Relaxed structures: P63/mmc Ti2AlN(0001) on F-43m ZnS(111)B

7 cells of Ti2AlN(0001) on 4 of ZnS(111)B, with [1-540] along [10-1]; the film is strained by −3.5% and −3.5% in the plane and +2.1% along its normal. The learned potential PET-MAD placed the film on the substrate, for up to three pairs of terminations. DFT then relaxed up to 6 Å on each side of the interface, with the rest of the substrate held and the rest of the film rigid, and the same atoms of each slab alone.

The interface (14 Al, 14 N, 32 S, 28 Ti and 32 Zn atoms), relaxed in r2SCAN+rVV10:
120
Lattice="7.595 0 0 3.7975 6.5775 0 0 0 50.4" pbc="T T F"
S 5.033 0.703 6.501
Zn 3.96 1.877 8.094
Zn 9.3 5.765 8.103
Zn 7.683 2.244 8.802
S 2.047 3.372 8.857
Zn 5.662 5.463 9.069
S 7.522 0.006 9.198
S 5.664 3.227 9.195
S 7.532 6.544 9.469
Zn 1.961 3.324 11.285
Zn 7.583 0.013 11.548
Zn 5.701 3.275 11.546
Zn 7.558 6.557 11.724
S 5.692 1.096 12.335
S 1.864 1.172 12.295
S 7.644 4.317 12.295
S 3.797 4.386 12.275
Zn 1.899 1.096 14.626
Zn 5.696 1.096 14.626
Zn 3.798 4.385 14.626
Zn 7.595 4.385 14.626
S 3.798 2.192 15.401
S 7.595 2.192 15.401
S 5.696 5.481 15.401
S 9.494 5.481 15.401
Zn 3.798 2.192 17.727
Zn 7.595 2.192 17.727
Zn 5.696 5.481 17.727
Zn 9.494 5.481 17.727
S 0 0 18.502
S 3.798 0 18.502
S 1.899 3.289 18.502
S 5.696 3.289 18.502
Zn 0 0 20.827
Zn 3.798 0 20.827
Zn 1.899 3.289 20.827
Zn 5.696 3.289 20.827
S 1.899 1.096 21.603
S 5.696 1.096 21.603
S 3.798 4.385 21.603
S 7.595 4.385 21.603
Zn 1.899 1.096 23.928
Zn 5.696 1.096 23.928
Zn 3.798 4.385 23.928
Zn 7.595 4.385 23.928
S 3.798 2.192 24.703
S 7.595 2.192 24.703
S 5.696 5.481 24.703
S 9.494 5.481 24.703
Zn 3.776 2.072 27.004
Zn 7.573 2.213 27.008
Zn 5.555 5.431 27.004
Zn 9.429 5.426 27.103
S 7.516 0.044 27.791
S 1.926 3.19 27.797
S 7.45 6.468 27.792
S 5.63 3.236 27.852
Zn 2.127 2.467 30.048
Zn 6.692 6.563 30.046
Zn 0.351 0.552 30.057
Zn 5.58 3.203 30.167
S 5.212 0.634 30.573
S 7.979 4.13 30.573
S 3.547 4.789 30.573
Ti 1.772 0.985 32.329
Ti 6.67 0.011 32.375
Ti 4.481 1.926 32.394
Ti 7.191 2.864 32.398
Ti 2.273 3.806 32.375
Ti 5.024 4.742 32.402
Ti 7.756 5.715 32.371
N 3.388 0.686 33.58
N 6.093 1.601 33.574
N 8.812 2.537 33.579
N 3.936 3.508 33.574
N 6.667 4.423 33.573
N 9.362 5.37 33.592
N 4.497 6.311 33.58
Ti 5.02 0.363 34.771
Ti 7.73 1.291 34.765
Ti 2.848 2.247 34.763
Ti 5.565 3.177 34.784
Ti 8.274 4.114 34.771
Ti 3.399 5.058 34.773
Ti 6.116 5.996 34.765
Al 6.65 0.048 37.04
Al 1.768 0.987 37.04
Al 4.48 1.927 37.04
Al 7.193 2.866 37.04
Al 2.31 3.806 37.04
Al 5.023 4.746 37.04
Al 7.735 5.685 37.04
Ti 5.023 0.357 39.279
Ti 7.736 1.297 39.279
Ti 2.853 2.236 39.279
Ti 5.566 3.176 39.279
Ti 8.278 4.116 39.279
Ti 3.396 5.055 39.279
Ti 6.108 5.995 39.279
N 3.396 0.67 40.477
N 6.108 1.61 40.477
N 8.821 2.549 40.477
N 3.938 3.489 40.477
N 6.651 4.429 40.477
N 9.363 5.368 40.477
N 4.481 6.308 40.477
Ti 6.653 0.041 41.676
Ti 1.77 0.981 41.676
Ti 4.483 1.921 41.676
Ti 7.195 2.86 41.676
Ti 2.313 3.8 41.676
Ti 5.025 4.74 41.676
Ti 7.738 5.679 41.676
Al 5.027 0.351 43.93
Al 7.739 1.29 43.93
Al 2.857 2.23 43.93
Al 5.569 3.17 43.93
Al 8.281 4.109 43.93
Al 3.399 5.049 43.93
Al 6.112 5.988 43.93

The strained slab of P63/mmc Ti2AlN(0001) alone (14 Al, 14 N and 28 Ti atoms), relaxed in r2SCAN+rVV10:
56
Lattice="7.595 0 0 3.7975 6.5775 0 0 0 25.6" pbc="T T F"
Ti 1.625 0.86 7.033
Ti 4.338 1.799 7.033
Ti 7.05 2.739 7.033
Ti 2.168 3.678 7.033
Ti 4.88 4.618 7.033
Ti 7.593 5.558 7.033
Ti 10.305 6.497 7.033
N 3.253 0.546 8.208
N 5.965 1.486 8.208
N 8.678 2.425 8.208
N 3.795 3.365 8.208
N 6.508 4.305 8.208
N 9.22 5.244 8.208
N 4.338 6.184 8.208
Ti 4.88 0.233 9.405
Ti 7.593 1.172 9.405
Ti 2.71 2.112 9.405
Ti 5.423 3.051 9.404
Ti 8.135 3.991 9.404
Ti 3.253 4.931 9.405
Ti 5.965 5.87 9.404
Al 1.626 0.862 11.678
Al 4.338 1.802 11.678
Al 7.051 2.741 11.678
Al 2.168 3.681 11.678
Al 4.881 4.621 11.678
Al 7.593 5.56 11.678
Al 10.306 6.5 11.678
Ti 4.881 0.232 13.918
Ti 7.594 1.172 13.918
Ti 2.711 2.111 13.918
Ti 5.423 3.051 13.918
Ti 8.136 3.991 13.918
Ti 3.253 4.93 13.918
Ti 5.966 5.87 13.918
N 3.254 0.545 15.116
N 5.966 1.485 15.116
N 8.679 2.424 15.116
N 3.796 3.364 15.116
N 6.509 4.304 15.116
N 9.221 5.243 15.116
N 4.339 6.183 15.116
Ti 1.628 0.856 16.315
Ti 4.34 1.796 16.315
Ti 7.053 2.735 16.315
Ti 2.17 3.675 16.315
Ti 4.883 4.615 16.315
Ti 7.596 5.554 16.315
Ti 10.308 6.494 16.315
Al 4.884 0.226 18.568
Al 7.597 1.165 18.568
Al 2.714 2.105 18.568
Al 5.427 3.045 18.568
Al 8.139 3.984 18.568
Al 3.257 4.924 18.568
Al 5.969 5.864 18.568
